Relaxed surfaces of CaNb2O4 (Pbcm)

Miller indices refer to the conventional cell with roughly a = 5.1 Å, b = 11.9 Å, c = 5.8 Å. A slab's termination, or an adsorbate's site, needn't be the most stable one. Unless it was free, the lattice is the bulk crystal's, which may come from another functional.

A (010) slab with OH added as an adsorbate (4 Ca, 1 H, 8 Nb and 17 O atoms), relaxed in r2SCAN with the first 19 atoms held:
30
Lattice="5.0583 0 0 0 5.8437 0 0 0 26.8267" pbc="T T F"
Ca 0.897 1.461 6.507
O 0.069 0.011 7.89
O 2.568 1.461 7.88
O 0.069 2.911 7.89
O 2.569 4.383 7.961
Nb 4.262 1.461 9.169
Nb 1.755 2.932 9.205
Nb 4.251 4.383 9.171
Nb 1.755 5.833 9.205
O 0.036 0.01 10.518
O 2.605 1.461 10.464
O 0.036 2.912 10.518
O 2.586 4.383 10.493
Ca 0.962 4.383 12.107
Ca 4.096 1.461 12.22
O 2.472 1.461 13.833
O 5.023 2.932 13.808
O 5.023 5.834 13.808
O 2.453 4.383 13.863
Nb 3.306 0.005 15.116
Nb 3.306 2.917 15.116
Nb 0.806 1.461 15.151
Nb 0.806 4.383 15.163
O 2.491 1.461 16.319
O 4.974 2.945 16.379
O 2.519 4.383 16.37
O 4.974 5.82 16.379
Ca 4.245 4.383 18.109
O 0.844 4.387 19.381
H 1.086 4.394 20.307

A (010) slab (4 Ca, 8 Nb and 16 O atoms), relaxed in HSE06+D4 with the first 19 atoms held:
28
Lattice="5.0583 0 0 0 5.8437 0 0 0 26.8267" pbc="T T F"
Ca 0.897 1.461 6.507
O 0.069 0.011 7.89
O 2.568 1.461 7.88
O 0.069 2.911 7.89
O 2.569 4.383 7.961
Nb 4.262 1.461 9.169
Nb 1.755 2.932 9.205
Nb 4.251 4.383 9.171
Nb 1.755 5.833 9.205
O 0.036 0.01 10.518
O 2.605 1.461 10.464
O 0.036 2.912 10.518
O 2.586 4.383 10.493
Ca 0.962 4.383 12.107
Ca 4.096 1.461 12.22
O 2.472 1.461 13.833
O 5.023 2.932 13.808
O 5.023 5.834 13.808
O 2.453 4.383 13.863
Nb 3.305 0.012 15.101
Nb 0.81 1.461 15.136
Nb 3.305 2.91 15.101
Nb 0.799 4.383 15.137
O 2.489 1.461 16.331
O 4.99 2.933 16.4
O 2.49 4.383 16.41
O 4.99 5.833 16.4
Ca 4.16 4.383 17.765

A (010) slab with OH added as an adsorbate (4 Ca, 1 H, 8 Nb and 17 O atoms, net moment 1 μB), relaxed in HSE06+D4 with the first 19 atoms held:
30
Lattice="5.0583 0 0 0 5.8437 0 0 0 26.8267" pbc="T T F"
Ca 0.897 1.461 6.507
O 0.069 0.011 7.89
O 2.568 1.461 7.88
O 0.069 2.911 7.89
O 2.569 4.383 7.961
Nb 4.262 1.461 9.169
Nb 1.755 2.932 9.205
Nb 4.251 4.383 9.171
Nb 1.755 5.833 9.205
O 0.036 0.01 10.518
O 2.605 1.461 10.464
O 0.036 2.912 10.518
O 2.586 4.383 10.493
Ca 0.962 4.383 12.107
Ca 4.096 1.461 12.22
O 2.472 1.461 13.833
O 5.023 2.932 13.808
O 5.023 5.834 13.808
O 2.453 4.383 13.863
Nb 3.292 0.037 15.107
Nb 0.782 1.461 15.133
Nb 3.292 2.885 15.108
Nb 0.841 4.383 15.154
O 2.478 1.461 16.302
O 2.542 4.383 16.344
O 4.968 2.968 16.354
O 4.969 5.797 16.354
Ca 4.253 4.384 18.085
O 0.846 4.383 19.358
H 1.068 4.382 20.285

A (010) slab (4 Ca, 8 Nb and 16 O atoms), relaxed in RPBE:
28
Lattice="5.1186 0 0 0 5.9156 0 0 0 27.0009" pbc="T T F"
Ca 0.915 1.479 7.771
O 0.077 0.011 9.171
O 2.608 1.479 9.16
O 0.077 2.947 9.171
O 2.611 4.437 9.243
Nb 4.322 1.479 10.462
Nb 1.785 2.969 10.496
Nb 4.309 4.437 10.463
Nb 1.785 5.904 10.496
O 0.046 0.008 11.823
O 2.645 1.479 11.766
O 0.046 2.95 11.823
O 2.623 4.437 11.799
Ca 0.986 4.437 13.437
Ca 4.132 1.479 13.564
O 2.496 1.479 15.202
O 5.072 2.966 15.178
O 2.473 4.437 15.235
O 5.072 5.907 15.178
Nb 3.334 0.012 16.505
Nb 0.809 1.479 16.538
Nb 3.334 2.946 16.505
Nb 0.796 4.437 16.538
O 2.507 1.479 17.758
O 5.041 2.969 17.83
O 2.511 4.437 17.841
O 5.041 5.905 17.83
Ca 4.203 4.437 19.23

A (010) slab with H added as an adsorbate (4 Ca, 1 H, 8 Nb and 16 O atoms), relaxed in RPBE with the first 19 atoms held:
29
Lattice="5.1186 0 0 0 5.9156 0 0 0 27.0009" pbc="T T F"
Ca 0.915 1.479 6.521
O 0.077 0.011 7.921
O 2.608 1.479 7.91
O 0.077 2.947 7.921
O 2.611 4.437 7.993
Nb 4.322 1.479 9.212
Nb 1.785 2.969 9.246
Nb 4.309 4.437 9.213
Nb 1.785 5.904 9.246
O 2.645 1.479 10.516
O 2.623 4.437 10.549
O 0.046 0.008 10.573
O 0.046 2.95 10.573
Ca 0.986 4.437 12.187
Ca 4.132 1.479 12.314
O 5.072 2.966 13.928
O 5.072 5.907 13.928
O 2.496 1.479 13.952
O 2.473 4.437 13.985
Nb 3.336 0.004 15.251
Nb 0.809 1.479 15.285
Nb 3.336 2.954 15.251
Nb 0.804 4.437 15.295
O 2.509 1.479 16.466
O 5.024 2.984 16.532
O 2.546 4.437 16.517
O 5.024 5.89 16.532
Ca 4.289 4.437 18.27
H 1.004 4.437 19.38

A (010) slab with H added as an adsorbate (4 Ca, 1 H, 8 Nb and 16 O atoms), relaxed in RPBE with the first 19 atoms held:
29
Lattice="5.1186 0 0 0 5.9156 0 0 0 27.0009" pbc="T T F"
Ca 0.915 1.479 6.521
O 0.077 0.011 7.921
O 2.608 1.479 7.91
O 0.077 2.947 7.921
O 2.611 4.437 7.993
Nb 4.322 1.479 9.212
Nb 1.785 2.969 9.246
Nb 4.309 4.437 9.213
Nb 1.785 5.904 9.246
O 2.645 1.479 10.516
O 2.623 4.437 10.549
O 0.046 0.008 10.573
O 0.046 2.95 10.573
Ca 0.986 4.437 12.187
Ca 4.132 1.479 12.314
O 5.072 2.966 13.928
O 5.072 5.907 13.928
O 2.496 1.479 13.952
O 2.473 4.437 13.985
Nb 3.337 0.004 15.25
Nb 3.337 2.954 15.25
Nb 0.81 1.479 15.287
Nb 0.801 4.437 15.297
O 2.511 1.479 16.465
O 5.025 2.984 16.539
O 2.544 4.437 16.511
O 5.025 5.89 16.539
Ca 4.159 4.437 18.267
H 2.389 4.441 19.455

A (010) slab with H added as an adsorbate (4 Ca, 1 H, 8 Nb and 16 O atoms, net moment 0.2 μB), relaxed in RPBE with the first 19 atoms held:
29
Lattice="5.1186 0 0 0 5.9156 0 0 0 27.0009" pbc="T T F"
Ca 0.915 1.479 6.521
O 0.077 0.011 7.921
O 2.608 1.479 7.91
O 0.077 2.947 7.921
O 2.611 4.437 7.993
Nb 4.322 1.479 9.212
Nb 1.785 2.969 9.246
Nb 4.309 4.437 9.213
Nb 1.785 5.904 9.246
O 2.645 1.479 10.516
O 2.623 4.437 10.549
O 0.046 0.008 10.573
O 0.046 2.95 10.573
Ca 0.986 4.437 12.187
Ca 4.132 1.479 12.314
O 5.072 2.966 13.928
O 5.072 5.907 13.928
O 2.496 1.479 13.952
O 2.473 4.437 13.985
Nb 0.77 1.479 15.274
Nb 3.354 2.979 15.25
Nb 0.804 4.437 15.294
Nb 3.354 5.895 15.251
O 2.488 1.479 16.613
O 5.035 2.975 16.574
O 2.548 4.437 16.585
O 5.035 5.899 16.574
H 2.437 1.479 17.592
Ca 4.266 4.437 18.127

A (010) slab with H added as an adsorbate (4 Ca, 1 H, 8 Nb and 16 O atoms), relaxed in r2SCAN with the first 19 atoms held:
29
Lattice="5.0583 0 0 0 5.8437 0 0 0 26.8267" pbc="T T F"
Ca 0.897 1.461 6.507
O 0.069 0.011 7.89
O 2.568 1.461 7.88
O 0.069 2.911 7.89
O 2.569 4.383 7.961
Nb 4.262 1.461 9.169
Nb 1.755 2.932 9.205
Nb 4.251 4.383 9.171
Nb 1.755 5.833 9.205
O 0.036 0.01 10.518
O 2.605 1.461 10.464
O 0.036 2.912 10.518
O 2.586 4.383 10.493
Ca 0.962 4.383 12.107
Ca 4.096 1.461 12.22
O 2.472 1.461 13.833
O 5.023 2.932 13.808
O 5.023 5.834 13.808
O 2.453 4.383 13.863
Nb 3.305 0.005 15.115
Nb 3.305 2.917 15.115
Nb 0.805 1.461 15.155
Nb 0.805 4.383 15.167
O 2.491 1.461 16.32
O 4.969 2.949 16.388
O 2.529 4.383 16.368
O 4.969 5.817 16.388
Ca 4.2 4.384 18.081
H 1.11 4.386 19.051

A (010) slab with H added as an adsorbate (4 Ca, 1 H, 8 Nb and 16 O atoms, net moment 0.2 μB), relaxed in r2SCAN with the first 19 atoms held:
29
Lattice="5.0583 0 0 0 5.8437 0 0 0 26.8267" pbc="T T F"
Ca 0.897 1.461 6.507
O 0.069 0.011 7.89
O 2.568 1.461 7.88
O 0.069 2.911 7.89
O 2.569 4.383 7.961
Nb 4.262 1.461 9.169
Nb 1.755 2.932 9.205
Nb 4.251 4.383 9.171
Nb 1.755 5.833 9.205
O 0.036 0.01 10.518
O 2.605 1.461 10.464
O 0.036 2.912 10.518
O 2.586 4.383 10.493
Ca 0.962 4.383 12.107
Ca 4.096 1.461 12.22
O 2.472 1.461 13.833
O 5.023 2.932 13.808
O 5.023 5.834 13.808
O 2.453 4.383 13.863
Nb 0.77 1.461 15.14
Nb 3.323 2.941 15.115
Nb 3.323 5.824 15.115
Nb 0.804 4.383 15.163
O 4.984 2.938 16.428
O 2.527 4.383 16.439
O 4.984 5.828 16.428
O 2.469 1.461 16.465
H 2.405 1.461 17.433
Ca 4.22 4.383 17.961

A (010) slab with H added as an adsorbate (4 Ca, 1 H, 8 Nb and 16 O atoms, net moment 0.1 μB), relaxed in r2SCAN with the first 19 atoms held:
29
Lattice="5.0583 0 0 0 5.8437 0 0 0 26.8267" pbc="T T F"
Ca 0.897 1.461 6.507
O 0.069 0.011 7.89
O 2.568 1.461 7.88
O 0.069 2.911 7.89
O 2.569 4.383 7.961
Nb 4.262 1.461 9.169
Nb 1.755 2.932 9.205
Nb 4.251 4.383 9.171
Nb 1.755 5.833 9.205
O 0.036 0.01 10.518
O 2.605 1.461 10.464
O 0.036 2.912 10.518
O 2.586 4.383 10.493
Ca 0.962 4.383 12.107
Ca 4.096 1.461 12.22
O 2.472 1.461 13.833
O 5.023 2.932 13.808
O 5.023 5.834 13.808
O 2.453 4.383 13.863
Nb 3.307 0.004 15.115
Nb 3.306 2.917 15.114
Nb 0.807 1.462 15.156
Nb 0.803 4.383 15.166
O 2.492 1.461 16.319
O 4.971 2.948 16.396
O 2.528 4.382 16.361
O 4.972 5.815 16.395
Ca 4.115 4.375 18.079
H 2.197 4.374 19.118

A (010) slab with H added as an adsorbate (4 Ca, 1 H, 8 Nb and 16 O atoms, net moment 1 μB), relaxed in HSE06+D4 with the first 19 atoms held:
29
Lattice="5.0583 0 0 0 5.8437 0 0 0 26.8267" pbc="T T F"
Ca 0.897 1.461 6.507
O 0.069 0.011 7.89
O 2.568 1.461 7.88
O 0.069 2.911 7.89
O 2.569 4.383 7.961
Nb 4.262 1.461 9.169
Nb 1.755 2.932 9.205
Nb 4.251 4.383 9.171
Nb 1.755 5.833 9.205
O 0.036 0.01 10.518
O 2.605 1.461 10.464
O 0.036 2.912 10.518
O 2.586 4.383 10.493
Ca 0.962 4.383 12.107
Ca 4.096 1.461 12.22
O 2.472 1.461 13.833
O 5.023 2.932 13.808
O 5.023 5.834 13.808
O 2.453 4.383 13.863
Nb 3.293 0.038 15.105
Nb 0.781 1.461 15.135
Nb 3.293 2.885 15.104
Nb 0.841 4.383 15.158
O 2.478 1.461 16.3
O 2.555 4.382 16.338
O 4.963 2.969 16.359
O 4.963 5.796 16.359
Ca 4.22 4.382 18.073
H 1.109 4.382 19.039
